Relaxed crystal structures

Pb2Cu(PO4)2 (C2/m), relaxed in r2SCAN+U:
{"group": "C2/m", "cell": {"a": 11.627, "b": 5.118, "c": 6.676, "beta": 105.47}, "sites": [["Pb", "4i", 0.334, 0, 0.2883], ["Cu", "2a", 0, 0, 0], ["P", "4i", 0.3583, 0, 0.7956], ["O", "4i", 0.2305, 0, 0.6531], ["O", "4i", 0.4484, 0, 0.6647], ["O", "8j", 0.1261, 0.2566, 0.0601]]}

Pb2Cu(PO4)2 (P-1), relaxed in r2SCAN+U:
{"group": "P-1", "cell": {"a": 6.347, "b": 5.081, "c": 6.712, "alpha": 87.07, "beta": 103.17, "gamma": 67.64}, "sites": [["Pb", "2i", 0.6712, 0.6528, 0.2893], ["Cu", "1a", 0, 0, 0], ["P", "2i", 0.7189, 0.6365, 0.7943], ["O", "2i", 0.4648, 0.7425, 0.6548], ["O", "2i", 0.8949, 0.531, 0.6631], ["O", "2i", 0.2594, 0.1114, 0.0942], ["O", "2i", 0.2389, 0.6112, 0.0348]]}
